Relaxed point defects in Ta2GaC (P63/mmc)

Each is one defect in a periodic cell, named by the atoms that it adds and removes. Nearby atoms may have rearranged, and its site needn't be the most stable one. Unless it was free, the lattice is the bulk crystal's, which may come from another functional.

O in place of one C atom (C17Ga18OTa36), relaxed in r2SCAN:
72
Lattice="-9.315 0 0 4.6575 -8.0671 0 0 0 13.5717" pbc="T T T"
C -3.114 -5.393 0
C 3.114 -5.393 0
C -4.658 -2.689 0.008
C -1.544 -2.674 0
C 1.544 -2.674 0
C -6.228 0 0
C -3.087 0 0
O 0 0 0
Ta 0 -7.172 1.223
Ta -4.658 -4.495 1.225
Ta -1.554 -4.481 1.223
Ta 1.554 -4.481 1.223
Ta -6.221 -1.786 1.225
Ta -3.094 -1.786 1.225
Ta -3.08 -7.157 1.28
Ta 3.08 -7.157 1.28
Ta 0 -1.821 1.28
Ga -4.658 -6.265 3.4
Ga -1.556 -6.276 3.394
Ga 1.556 -6.276 3.394
Ga -6.21 -3.585 3.396
Ga -3.105 -3.585 3.396
Ga 0 -3.581 3.394
Ga -7.754 -0.901 3.4
Ga -4.658 -0.897 3.396
Ga -1.561 -0.901 3.4
Ta -3.105 -7.171 5.558
Ta 0 -7.174 5.555
Ta 3.105 -7.171 5.558
Ta -4.658 -4.48 5.565
Ta -1.555 -4.48 5.555
Ta 1.555 -4.48 5.555
Ta -6.208 -1.794 5.565
Ta -3.107 -1.794 5.565
Ta 0 -1.793 5.558
C -3.104 -5.377 6.786
C 0 -5.378 6.778
C 3.104 -5.377 6.786
C -4.658 -2.689 6.794
C -1.553 -2.69 6.786
C 1.553 -2.69 6.786
C -6.209 0 6.786
C -3.106 0 6.786
C 0 0 6.786
Ta -4.658 -6.274 8.014
Ta -1.551 -6.273 8.006
Ta 1.551 -6.273 8.006
Ta -6.213 -3.587 8.017
Ta -3.102 -3.587 8.017
Ta 0 -3.587 8.006
Ta -7.762 -0.897 8.014
Ta -4.658 -0.893 8.017
Ta -1.553 -0.897 8.014
Ga -3.097 -7.166 10.172
Ga 0 -7.17 10.176
Ga 3.097 -7.166 10.172
Ga -4.658 -4.486 10.177
Ga -1.552 -4.482 10.176
Ga 1.552 -4.482 10.176
Ga -6.213 -1.791 10.177
Ga -3.102 -1.791 10.177
Ga 0 -1.802 10.172
Ta -1.564 -6.281 12.347
Ta 1.564 -6.281 12.347
Ta -4.658 -6.246 12.292
Ta -6.211 -3.586 12.348
Ta -3.104 -3.586 12.348
Ta 0 -3.572 12.347
Ta -7.738 -0.911 12.292
Ta -4.658 -0.895 12.348
Ta -1.577 -0.911 12.292
C 0 -5.378 13.564

One interstitial H atom (C14Ga14HTa28), relaxed in r2SCAN with the lattice free:
57
Lattice="6.2289 5.3944 0 1.5572 -8.0916 0 0 0 -13.5234" pbc="T T T"
C 3.12 -5.377 -13.503
C 4.674 -2.683 -13.503
C 6.232 0.017 -13.498
C 4.673 2.716 -13.503
Ta 1.561 -4.475 -12.282
Ta 4.675 -4.479 -12.275
Ta 3.112 -1.779 -12.293
Ta 6.234 -1.785 -12.282
Ta 1.56 0.909 -12.293
Ta 4.671 0.915 -12.282
Ta 6.237 3.616 -12.293
Ga 1.568 -6.271 -10.133
Ga 3.114 -3.566 -10.133
Ga 6.245 -3.584 -10.133
Ga 1.56 -0.882 -10.133
Ga 4.676 -0.893 -10.133
Ga 3.107 1.805 -10.133
Ga 6.222 1.819 -10.133
Ta 1.561 -4.475 -7.983
Ta 4.675 -4.479 -7.991
Ta 3.112 -1.779 -7.973
Ta 6.234 -1.785 -7.983
Ta 1.56 0.909 -7.973
Ta 4.671 0.915 -7.983
Ta 6.237 3.616 -7.973
C 3.12 -5.377 -6.763
C 4.674 -2.683 -6.763
C 6.232 0.017 -6.768
C 4.673 2.716 -6.763
C 1.57 -8.08 -6.743
C 1.559 -2.67 -6.743
C 3.109 0.01 -6.743
Ta 1.559 -6.272 -5.536
Ta 3.118 -3.581 -5.534
Ta 6.23 -3.58 -5.534
Ta 1.56 -0.882 -5.474
Ta 4.68 -0.884 -5.536
Ta 3.118 1.817 -5.534
Ta 6.228 1.811 -5.536
Ga 4.675 -4.479 -3.371
Ga 1.525 -4.422 -3.371
Ga 3.341 -1.91 -3.371
Ga 6.299 -1.779 -3.371
H 1.56 -0.882 -3.371
Ga 4.643 0.857 -3.371
Ga 1.56 1.174 -3.371
Ga 6.008 3.483 -3.371
Ta 1.56 -0.882 -1.268
Ta 1.559 -6.272 -1.206
Ta 3.118 -3.581 -1.209
Ta 6.23 -3.58 -1.209
Ta 4.68 -0.884 -1.206
Ta 3.118 1.817 -1.209
Ta 6.228 1.811 -1.206
C 1.57 -8.079 0
C 1.559 -2.67 0
C 3.109 0.01 0

One interstitial O atom (C18Ga18OTa36), relaxed in r2SCAN with the lattice free:
73
Lattice="4.6975 8.1363 0 4.6975 -8.1363 0 0 0 -13.4468" pbc="T T T"
C 0.017 0.005 -13.445
C 3.118 0.005 -13.445
C 1.567 2.691 -13.445
Ta 4.695 -4.518 -12.258
Ta 3.136 -1.818 -12.258
Ta 4.706 0.901 -12.258
Ta 7.824 0.901 -12.258
Ta 3.137 3.618 -12.258
Ta 4.696 6.319 -12.258
Ta 6.265 -1.811 -12.239
Ta 1.567 0.901 -12.196
Ta 6.265 3.613 -12.24
Ga 4.439 -6.182 -10.09
Ga 6.265 -3.656 -10.09
Ga 3.149 -3.61 -10.09
Ga 1.567 -1.207 -10.09
Ga 4.667 -0.889 -10.09
Ga 7.862 -0.889 -10.09
O 1.567 0.901 -10.09
Ga 6.265 1.786 -10.09
Ga 3.393 1.955 -10.09
Ga 4.683 4.526 -10.09
Ta 1.567 0.901 -7.985
Ta 4.695 -4.518 -7.923
Ta 3.136 -1.818 -7.923
Ta 6.265 -1.811 -7.942
Ta 4.706 0.901 -7.923
Ta 7.824 0.901 -7.923
Ta 3.137 3.618 -7.923
Ta 6.265 3.613 -7.941
Ta 4.696 6.319 -7.923
C 4.704 -2.713 -6.717
C 7.826 -2.713 -6.717
C 0.017 0.005 -6.736
C 3.118 0.005 -6.736
C 6.265 -0.009 -6.717
C 1.567 2.691 -6.736
C 4.702 2.711 -6.717
C 7.827 2.711 -6.717
C 6.265 5.417 -6.717
Ta 4.702 -6.333 -5.518
Ta 3.131 -3.621 -5.507
Ta 6.265 -3.625 -5.521
Ta 1.567 -0.904 -5.518
Ta 4.694 -0.905 -5.521
Ta 7.836 -0.905 -5.521
Ta 3.13 1.803 -5.518
Ta 6.265 1.807 -5.507
Ta 4.701 4.516 -5.507
Ga 4.7 -4.53 -3.367
Ga 3.128 -1.807 -3.367
Ga 6.265 -1.811 -3.367
Ga 1.567 0.901 -3.367
Ga 4.693 0.903 -3.367
Ga 7.837 0.903 -3.367
Ga 3.132 3.606 -3.367
Ga 6.265 3.613 -3.367
Ga 4.704 6.329 -3.367
Ta 4.702 -6.333 -1.216
Ta 3.131 -3.621 -1.227
Ta 6.265 -3.625 -1.213
Ta 1.567 -0.904 -1.216
Ta 4.694 -0.905 -1.213
Ta 7.836 -0.905 -1.213
Ta 3.13 1.803 -1.216
Ta 6.265 1.807 -1.227
Ta 4.701 4.516 -1.227
C 4.704 -2.713 -0.017
C 7.826 -2.713 -0.017
C 6.265 -0.009 -0.017
C 4.702 2.711 -0.016
C 7.827 2.711 -0.016
C 6.265 5.417 -0.016

One interstitial N atom (C18Ga18NTa36), relaxed in r2SCAN with the lattice free:
73
Lattice="4.6979 8.137 0 4.6979 -8.137 0 0 0 -13.4454" pbc="T T T"
C 4.688 -2.703 -13.441
C 7.825 -2.708 -13.44
C 3.123 0.007 -13.441
C 6.252 0.007 -13.441
C 4.688 2.726 -13.44
C 6.248 5.429 -13.44
Ta 4.688 -4.522 -12.251
Ta 1.548 0.917 -12.251
Ta 7.828 0.917 -12.251
Ta 3.125 -1.798 -12.229
Ta 6.25 -1.798 -12.229
Ta 4.688 0.908 -12.229
Ta 3.121 3.624 -12.236
Ta 6.254 3.624 -12.236
Ta 4.688 6.337 -12.236
Ga 4.688 -6.321 -10.089
Ga 3.134 -3.615 -10.089
Ga 6.241 -3.615 -10.089
Ga 1.557 -0.882 -10.089
Ga 4.688 -0.896 -10.089
Ga 7.819 -0.882 -10.089
Ga 3.11 1.808 -10.089
Ga 6.265 1.808 -10.089
Ga 4.688 4.528 -10.089
Ta 4.688 -4.522 -7.928
Ta 3.125 -1.798 -7.949
Ta 6.25 -1.798 -7.949
Ta 1.548 0.917 -7.928
Ta 4.688 0.908 -7.949
Ta 7.828 0.917 -7.928
Ta 3.121 3.624 -7.942
Ta 6.254 3.624 -7.942
Ta 4.688 6.337 -7.942
C 4.688 -8.12 -6.717
C 3.13 -5.421 -6.717
C 6.246 -5.421 -6.717
C 4.688 -2.703 -6.738
C 7.825 -2.708 -6.739
C 3.123 0.007 -6.738
C 6.252 0.007 -6.738
C 4.688 2.726 -6.739
C 6.248 5.429 -6.739
Ta 3.118 -3.602 -5.535
Ta 6.257 -3.602 -5.535
Ta 1.56 -0.903 -5.535
Ta 4.688 -0.896 -5.52
Ta 7.815 -0.903 -5.535
Ta 3.13 1.816 -5.535
Ta 6.246 1.816 -5.535
Ta 4.688 4.528 -5.519
Ta 4.688 -6.321 -5.412
N 4.688 -6.321 -3.367
Ga 4.688 -4.283 -3.367
Ga 3.122 -1.801 -3.367
Ga 6.254 -1.801 -3.367
Ga 1.755 0.797 -3.367
Ga 7.621 0.797 -3.367
Ga 4.688 0.912 -3.367
Ga 3.099 3.611 -3.367
Ga 6.276 3.611 -3.367
Ga 4.688 6.363 -3.367
Ta 4.688 -6.321 -1.321
Ta 3.118 -3.602 -1.199
Ta 6.257 -3.602 -1.199
Ta 1.56 -0.903 -1.199
Ta 4.688 -0.896 -1.213
Ta 7.815 -0.903 -1.199
Ta 3.13 1.816 -1.199
Ta 6.246 1.816 -1.199
Ta 4.688 4.528 -1.215
C 4.688 -8.12 -0.016
C 3.13 -5.421 -0.016
C 6.246 -5.421 -0.016

One interstitial B atom (BC18Ga18Ta36), relaxed in r2SCAN with the lattice free:
73
Lattice="4.6981 8.1373 0 4.6981 -8.1373 0 0 0 -13.3671" pbc="T T T"
C 4.7 2.711 -13.313
Ta 4.7 -4.528 -12.173
Ta 3.128 -1.806 -12.173
Ta 6.271 -1.806 -12.173
Ta 1.551 0.893 -12.203
Ta 7.848 0.893 -12.203
Ta 4.7 6.347 -12.203
Ta 4.7 0.892 -12.14
Ta 3.124 3.621 -12.14
Ta 6.275 3.621 -12.14
Ga 4.7 -6.362 -10.031
Ga 3.152 -3.607 -10.031
Ga 6.247 -3.607 -10.031
Ga 1.54 -0.89 -10.031
Ga 4.7 -0.927 -10.031
Ga 7.859 -0.89 -10.031
Ga 3.085 1.779 -10.031
Ga 6.314 1.779 -10.031
Ga 4.7 4.575 -10.031
Ta 4.7 -4.528 -7.888
Ta 3.128 -1.806 -7.888
Ta 6.271 -1.806 -7.888
Ta 1.551 0.893 -7.858
Ta 4.7 0.892 -7.921
Ta 7.848 0.893 -7.858
Ta 3.124 3.621 -7.921
Ta 6.275 3.621 -7.921
Ta 4.7 6.347 -7.858
C 3.152 -5.434 -6.669
C 6.247 -5.434 -6.669
C 1.57 -2.694 -6.669
C 4.7 -2.714 -6.69
C 7.829 -2.694 -6.669
C 3.118 -0.013 -6.669
C 6.282 -0.013 -6.669
C 4.7 2.711 -6.748
C 0.002 -0.001 -6.631
Ta 3.133 -3.618 -5.493
Ta 6.267 -3.618 -5.493
Ta 4.7 -0.904 -5.493
Ta 3.153 1.819 -5.523
Ta 6.246 1.819 -5.523
Ta 4.7 4.497 -5.523
Ta 4.7 -6.365 -5.354
Ta 1.537 -0.888 -5.354
Ta 7.862 -0.888 -5.354
Ga 4.7 -4.415 -3.347
Ga 3.227 -1.863 -3.347
Ga 6.173 -1.863 -3.347
B 0.002 -0.001 -3.347
Ga 4.7 0.899 -3.347
Ga 1.847 1.064 -3.347
Ga 7.552 1.064 -3.347
Ga 3.13 3.617 -3.347
Ga 6.269 3.617 -3.347
Ga 4.7 6.005 -3.347
Ta 4.7 -6.365 -1.34
Ta 1.537 -0.888 -1.34
Ta 7.862 -0.888 -1.34
Ta 3.133 -3.618 -1.201
Ta 6.267 -3.618 -1.201
Ta 4.7 -0.904 -1.201
Ta 3.153 1.819 -1.171
Ta 6.246 1.819 -1.171
Ta 4.7 4.497 -1.171
C 0.002 -0.001 -0.063
C 3.152 -5.434 -0.025
C 6.247 -5.434 -0.025
C 1.57 -2.694 -0.025
C 4.7 -2.714 -0.004
C 7.829 -2.694 -0.025
C 3.118 -0.013 -0.025
C 6.282 -0.013 -0.025

One interstitial F atom (C18FGa18Ta36), relaxed in r2SCAN with the lattice free:
73
Lattice="4.6968 8.1351 0 4.6968 -8.1351 0 0 0 -13.4846" pbc="T T T"
Ta 4.697 -4.518 -12.3
Ta 3.136 -1.815 -12.3
Ta 6.264 -1.811 -12.283
Ta 1.567 0.9 -12.313
Ta 4.703 0.9 -12.3
Ta 7.824 0.9 -12.3
Ta 3.134 3.617 -12.3
Ta 6.264 3.612 -12.258
Ta 4.695 6.32 -12.3
Ga 4.275 -6.086 -10.119
Ga 6.264 -3.656 -10.119
Ga 3.2 -3.58 -10.119
Ga 1.567 -1.397 -10.119
Ga 4.666 -0.889 -10.119
Ga 7.862 -0.889 -10.119
F 1.567 0.9 -10.119
Ga 6.264 1.727 -10.119
Ga 3.556 2.049 -10.119
Ga 4.631 4.555 -10.119
Ta 6.264 -1.811 -7.955
Ta 6.264 3.612 -7.979
Ta 4.697 -4.518 -7.938
Ta 3.136 -1.815 -7.938
Ta 1.567 0.9 -7.925
Ta 4.703 0.9 -7.938
Ta 7.824 0.9 -7.938
Ta 3.134 3.617 -7.938
Ta 4.695 6.32 -7.938
C 4.704 -2.712 -6.728
C 7.824 -2.712 -6.728
C 0.016 0.005 -6.737
C 3.118 0.005 -6.737
C 6.264 -0.01 -6.728
C 1.567 2.692 -6.737
C 4.707 2.713 -6.735
C 7.821 2.713 -6.735
C 6.264 5.41 -6.735
Ta 4.693 -6.328 -5.517
Ta 3.132 -3.619 -5.523
Ta 6.264 -3.626 -5.531
Ta 1.567 -0.914 -5.517
Ta 4.693 -0.904 -5.531
Ta 7.835 -0.904 -5.531
Ta 3.138 1.807 -5.517
Ta 6.264 1.805 -5.523
Ta 4.699 4.516 -5.523
Ga 4.695 -4.521 -3.376
Ga 3.133 -1.816 -3.376
Ga 6.264 -1.811 -3.376
Ga 1.567 0.9 -3.376
Ga 4.702 0.903 -3.376
Ga 7.826 0.903 -3.376
Ga 3.136 3.614 -3.376
Ga 6.264 3.612 -3.376
Ga 4.698 6.319 -3.376
Ta 4.693 -6.328 -1.236
Ta 3.132 -3.619 -1.23
Ta 6.264 -3.626 -1.222
Ta 1.567 -0.914 -1.236
Ta 4.693 -0.904 -1.222
Ta 7.835 -0.904 -1.222
Ta 3.138 1.807 -1.236
Ta 6.264 1.805 -1.23
Ta 4.699 4.516 -1.23
C 4.704 -2.712 -0.025
C 7.824 -2.712 -0.025
C 0.016 0.005 -0.016
C 3.118 0.005 -0.016
C 6.264 -0.01 -0.025
C 1.567 2.692 -0.016
C 4.707 2.713 -0.018
C 7.821 2.713 -0.018
C 6.264 5.41 -0.018
